Relaxed structures: R-3m SrCN2(01-12) on I-42d CuGaSe2(101)

3 cells of SrCN2(01-12) on 2 of CuGaSe2(101), with [01-1-1] along [010]; the film is strained by +4.4% and +1.1% in the plane and −0.7% along its normal. The learned potential PET-MAD placed the film on the substrate, for up to three pairs of terminations. DFT then relaxed up to 6 Å on each side of the interface, with the rest of the substrate held and the rest of the film rigid, and the same atoms of each slab alone.

The interface (18 C, 20 Cu, 20 Ga, 36 N, 40 Se and 18 Sr atoms), relaxed in r2SCAN+rVV10:
152
Lattice="5.5943 0 0 0 12.3769 0 0 0 56" pbc="T T F"
Se 4.212 5.305 7.134
Se 1.415 11.493 7.134
Se 1.314 2.914 8.145
Se 4.111 9.103 8.145
Ga 2.404 0.838 8.322
Ga 5.201 7.027 8.322
Ga 2.785 4.657 8.919
Ga 5.582 10.845 8.919
Se 4.281 0.423 9.698
Se 1.484 6.612 9.698
Cu 0.112 2.336 10.139
Cu 2.91 8.524 10.139
Se 4.198 4.105 10.836
Se 1.401 10.294 10.836
Cu 5.562 5.978 11.451
Cu 2.765 12.167 11.451
Se 1.393 1.666 12.07
Se 4.191 7.855 12.07
Ga 2.797 3.527 12.711
Ga 0 9.715 12.711
Se 1.377 5.39 13.334
Se 4.174 11.579 13.334
Ga 0 1.065 13.958
Ga 2.797 7.253 13.958
Se 4.196 2.938 14.601
Se 1.399 9.126 14.601
Cu 0 4.791 15.206
Cu 2.797 10.98 15.206
Se 1.42 0.466 15.83
Se 4.217 6.654 15.83
Cu 2.797 2.329 16.453
Cu 0 8.518 16.453
Se 1.399 4.183 17.058
Se 4.196 10.371 17.058
Ga 2.797 6.055 17.701
Ga 0 12.244 17.701
Se 4.174 1.73 18.325
Se 1.377 7.919 18.325
Ga 0 3.593 18.948
Ga 2.797 9.782 18.948
Se 4.196 5.466 19.592
Se 1.399 11.655 19.592
Cu 2.797 1.131 20.196
Cu 0 7.32 20.196
Se 1.42 2.994 20.82
Se 4.217 9.183 20.82
Cu 2.797 4.858 21.444
Cu 0 11.046 21.444
Se 4.196 0.523 22.048
Se 1.399 6.711 22.048
Ga 0 2.396 22.691
Ga 2.797 8.584 22.691
Se 4.174 4.259 23.315
Se 1.377 10.447 23.315
Ga 0 6.122 23.939
Ga 2.797 12.31 23.939
Se 1.399 1.806 24.582
Se 4.196 7.995 24.582
Cu 2.797 3.66 25.186
Cu 0 9.848 25.186
Se 1.42 5.523 25.81
Se 4.217 11.711 25.81
Cu 5.578 1.196 26.413
Cu 2.874 7.321 26.499
Se 4.254 3.095 26.993
Se 1.422 9.186 26.981
Ga 0.023 4.982 27.726
Ga 2.8 11.041 27.654
Se 1.456 0.618 28.199
Se 4.138 6.757 28.481
Ga 2.86 2.494 28.863
Ga 0.095 8.607 28.915
Se 4.299 10.559 29.493
Se 1.548 4.423 29.575
Cu 5.293 0.362 29.664
Cu 0.096 2.851 30.302
Cu 3.05 6.385 30.637
Se 1.273 8.064 30.844
Se 3.842 1.726 30.912
Cu 2.949 9.666 31.132
N 3.264 5.934 32.602
N 3.194 10.051 33.087
C 2.144 5.892 33.151
Sr 4.905 7.988 33.295
Sr 4.764 3.831 33.409
C 2.005 10.112 33.448
Sr 4.704 12.194 33.502
N 0.744 1.808 33.637
N 1.051 5.858 33.701
C 1.976 1.835 33.767
N 0.838 10.166 33.808
N 3.173 1.863 34.004
N 4.859 7.949 35.885
N 4.895 3.969 35.997
N 4.873 12.112 36.079
Sr 0.948 1.836 36.361
C 3.745 3.942 36.437
Sr 0.955 5.947 36.359
C 3.72 7.992 36.358
Sr 0.885 10.073 36.404
C 3.708 12.114 36.475
N 2.582 8.037 36.827
N 2.591 3.921 36.868
N 2.537 12.112 36.862
N 0.701 1.769 38.946
N 0.701 5.894 38.946
N 0.701 10.02 38.946
C 5.182 1.888 39.46
Sr 2.387 3.951 39.461
C 5.182 6.013 39.46
Sr 2.387 8.077 39.461
C 5.182 10.139 39.46
Sr 2.387 12.203 39.461
N 4.069 2.004 39.975
N 4.069 6.13 39.975
N 4.069 10.255 39.975
N 2.128 3.832 42.044
N 2.128 7.957 42.044
N 2.128 12.083 42.044
Sr 3.814 1.888 42.559
C 1.015 3.951 42.558
Sr 3.814 6.014 42.559
C 1.015 8.076 42.558
Sr 3.814 10.14 42.559
C 1.015 12.202 42.558
N 5.496 4.067 43.072
N 5.496 8.193 43.072
N 5.496 12.318 43.072
N 3.652 1.944 45.192
N 3.652 6.07 45.192
N 3.652 10.195 45.192
C 2.49 1.948 45.595
C 2.49 6.074 45.595
C 2.49 10.199 45.595
Sr 5.28 4.009 45.676
Sr 5.28 8.134 45.676
Sr 5.28 12.26 45.676
N 1.329 1.948 45.999
N 1.329 6.074 45.999
N 1.329 10.199 45.999
N 5.346 4.008 48.345
N 5.346 8.134 48.345
N 5.346 12.26 48.345
Sr 1.393 1.941 48.559
C 4.133 4.006 48.607
Sr 1.393 6.066 48.559
C 4.133 8.131 48.607
Sr 1.393 10.192 48.559
C 4.133 12.257 48.607
N 2.93 4.001 48.825
N 2.93 8.127 48.825
N 2.93 12.252 48.825

The strained slab of R-3m SrCN2(01-12) alone (18 C, 36 N and 18 Sr atoms), relaxed in r2SCAN+rVV10:
72
Lattice="5.5943 0 0 0 12.3769 0 0 0 28.8" pbc="T T F"
N 3.269 1.824 6.633
N 3.268 5.95 6.635
N 3.268 10.076 6.635
C 2.062 1.825 6.84
C 2.062 5.95 6.84
C 2.062 10.076 6.84
Sr 4.801 3.888 6.877
Sr 4.801 8.013 6.877
Sr 4.801 12.139 6.877
N 0.845 1.825 7.077
N 0.844 5.951 7.077
N 0.844 10.077 7.077
N 4.906 3.888 9.429
N 4.906 8.014 9.43
N 4.906 12.14 9.429
Sr 0.953 1.83 9.747
Sr 0.954 5.956 9.747
Sr 0.953 10.082 9.747
C 3.742 3.893 9.831
C 3.742 8.019 9.831
C 3.742 12.145 9.831
N 2.575 3.899 10.223
N 2.574 8.025 10.222
N 2.574 12.15 10.223
N 0.72 1.776 12.332
N 0.72 5.902 12.332
N 0.72 10.028 12.332
C 5.201 1.895 12.846
Sr 2.406 3.959 12.847
C 5.201 6.021 12.846
Sr 2.406 8.084 12.847
C 5.201 10.147 12.846
Sr 2.406 12.21 12.847
N 4.088 2.012 13.361
N 4.088 6.137 13.361
N 4.088 10.263 13.361
N 2.147 3.839 15.43
N 2.147 7.965 15.43
N 2.147 12.09 15.43
Sr 3.833 1.896 15.945
C 1.034 3.958 15.944
Sr 3.833 6.022 15.945
C 1.034 8.084 15.944
Sr 3.833 10.147 15.945
C 1.034 12.209 15.944
N 5.515 4.074 16.458
N 5.515 8.2 16.458
N 5.515 12.326 16.458
N 3.671 1.951 18.578
N 3.671 6.077 18.578
N 3.671 10.203 18.578
C 2.509 1.955 18.981
C 2.509 6.081 18.981
C 2.509 10.207 18.981
Sr 5.299 4.016 19.062
Sr 5.299 8.142 19.062
Sr 5.299 12.268 19.062
N 1.347 1.956 19.385
N 1.347 6.081 19.385
N 1.347 10.207 19.385
N 5.364 4.016 21.731
N 5.364 8.142 21.731
N 5.364 12.267 21.731
Sr 1.412 1.948 21.945
Sr 1.412 6.074 21.945
Sr 1.412 10.199 21.945
C 4.152 4.013 21.994
C 4.152 8.139 21.994
C 4.152 12.264 21.994
N 2.949 4.009 22.211
N 2.949 8.134 22.211
N 2.949 12.26 22.211

The interface (18 C, 20 Cu, 20 Ga, 36 N, 40 Se and 18 Sr atoms), relaxed in r2SCAN+rVV10:
152
Lattice="5.5943 0 0 0 12.3769 0 0 0 56" pbc="T T F"
Se 3.815 1.667 7.109
Se 1.018 7.855 7.109
Cu 5.514 0.382 7.8
Cu 2.717 6.571 7.8
Cu 5.272 2.949 8.395
Cu 2.475 9.137 8.395
Se 4.3 5.226 8.692
Se 1.503 11.415 8.692
Ga 2.882 1.01 9.201
Ga 0.085 7.199 9.201
Se 1.42 2.841 9.946
Se 4.217 9.029 9.946
Ga 2.802 4.752 10.543
Ga 0.004 10.941 10.543
Se 4.192 0.419 11.181
Se 1.395 6.607 11.181
Cu 5.589 2.265 11.784
Cu 2.792 8.454 11.784
Se 4.217 4.126 12.408
Se 1.42 10.314 12.408
Cu 0 5.989 13.032
Cu 2.797 12.177 13.032
Se 1.399 1.654 13.636
Se 4.196 7.842 13.636
Ga 2.797 3.527 14.279
Ga 0 9.715 14.279
Se 1.377 5.39 14.903
Se 4.174 11.579 14.903
Ga 0 1.065 15.527
Ga 2.797 7.253 15.527
Se 4.196 2.938 16.17
Se 1.399 9.126 16.17
Cu 0 4.791 16.774
Cu 2.797 10.98 16.774
Se 1.42 0.466 17.398
Se 4.217 6.654 17.398
Cu 2.797 2.329 18.022
Cu 0 8.518 18.022
Se 1.399 4.183 18.626
Se 4.196 10.371 18.626
Ga 2.797 6.055 19.27
Ga 0 12.244 19.27
Se 4.174 1.73 19.893
Se 1.377 7.919 19.893
Ga 0 3.593 20.517
Ga 2.797 9.782 20.517
Se 4.196 5.466 21.16
Se 1.399 11.655 21.16
Cu 2.797 1.131 21.765
Cu 0 7.32 21.765
Se 1.42 2.994 22.388
Se 4.217 9.183 22.388
Cu 2.797 4.858 23.012
Cu 0 11.046 23.012
Se 4.196 0.523 23.617
Se 1.399 6.711 23.617
Ga 0 2.396 24.26
Ga 2.797 8.584 24.26
Se 4.174 4.259 24.884
Se 1.377 10.447 24.884
Ga 0 6.122 25.507
Ga 2.797 12.31 25.507
Se 4.211 7.993 26.138
Se 1.394 1.796 26.172
Cu 2.833 3.623 26.79
Cu 5.561 9.876 26.785
Se 1.44 5.513 27.342
Se 4.208 11.764 27.395
Cu 2.925 7.278 28.047
Cu 0.086 1.185 28.109
Se 1.575 9.242 28.437
Se 4.213 3.014 28.665
Ga 0.034 4.913 29.214
Ga 2.73 11.253 29.27
Ga 5.235 8.783 29.645
Se 4.187 6.717 29.998
Se 1.332 0.627 30.084
Ga 2.763 2.549 30.57
Se 4.215 10.422 30.942
Se 1.473 4.508 31.028
N 3.475 2.273 32.394
C 2.437 2.192 33.121
Sr 5.102 0.191 33.369
Sr 4.896 4.632 33.362
N 3.259 6.498 33.632
C 2.039 6.575 33.646
N 0.809 6.641 33.739
Sr 4.737 8.622 33.664
N 0.921 10.498 33.709
N 1.441 2.125 33.792
C 2.145 10.665 33.773
N 3.343 10.83 33.946
N 5.112 0.41 35.95
N 5.085 4.344 35.903
N 5.114 8.579 36.218
C 3.975 0.379 36.427
Sr 1.172 2.369 36.416
C 3.949 4.395 36.387
Sr 1.141 6.514 36.402
Sr 1.174 10.653 36.411
C 3.934 8.571 36.566
N 2.838 0.354 36.9
N 2.813 4.446 36.859
N 2.745 8.565 36.891
N 0.934 2.328 38.976
N 0.934 6.453 38.976
N 0.934 10.579 38.976
Sr 2.619 0.384 39.491
C 5.415 2.446 39.49
Sr 2.619 4.51 39.491
C 5.415 6.572 39.49
Sr 2.619 8.636 39.491
C 5.415 10.698 39.49
N 4.301 2.563 40.005
N 4.301 6.688 40.005
N 4.301 10.814 40.005
N 2.361 0.265 42.074
N 2.361 4.39 42.074
N 2.361 8.516 42.074
C 1.247 0.384 42.588
Sr 4.046 2.447 42.589
C 1.247 4.509 42.588
Sr 4.046 6.573 42.589
C 1.247 8.635 42.588
Sr 4.046 10.698 42.589
N 0.134 0.5 43.102
N 0.134 4.626 43.102
N 0.134 8.751 43.102
N 3.884 2.503 45.222
N 3.884 6.628 45.222
N 3.884 10.754 45.222
C 2.722 2.507 45.625
C 2.722 6.632 45.625
C 2.722 10.758 45.625
Sr 5.513 0.442 45.706
Sr 5.513 4.568 45.706
Sr 5.513 8.693 45.706
N 1.561 2.507 46.029
N 1.561 6.633 46.029
N 1.561 10.758 46.029
N 5.578 0.441 48.375
N 5.578 4.567 48.375
N 5.578 8.693 48.375
C 4.365 0.439 48.637
Sr 1.625 2.499 48.589
C 4.365 4.564 48.637
Sr 1.625 6.625 48.589
C 4.365 8.69 48.637
Sr 1.625 10.751 48.589
N 3.163 0.434 48.855
N 3.163 4.56 48.855
N 3.163 8.686 48.855
